Relaxed surfaces of YbAl3 (P63/mmc)

Miller indices refer to the conventional cell with roughly a = 5.6 Å, c = 17.8 Å. A slab's termination, or an adsorbate's site, needn't be the most stable one. Unless it was free, the lattice is the bulk crystal's, which may come from another functional.

A (0001) slab (18 Al and 6 Yb atoms), relaxed in r2SCAN with the first 11 atoms held:
24
Lattice="5.4973 0 0 -2.7487 4.7608 0 0 0 30.7169" pbc="T T F"
Al 0 0 12.04
Yb 0 3.174 12.682
Al 1.394 0.805 14.258
Al 4.104 0.805 14.258
Al 2.749 3.152 14.258
Al 0 0 16.459
Al 2.749 1.587 16.459
Yb 0 3.174 16.459
Al 1.394 0.805 18.66
Al 4.104 0.805 18.66
Al 2.749 3.152 18.66
Al 0 0 7.541
Al 0 3.174 7.493
Yb 2.749 1.587 7.964
Al 0 1.618 9.8
Al -1.348 3.952 9.8
Al 1.348 3.952 9.8
Yb 2.749 1.587 11.439
Yb 0 3.174 20.193
Al 0 0 20.895
Yb 2.749 1.587 21.591
Al 0 1.601 23.086
Al -1.362 3.96 23.086
Al 1.362 3.96 23.086
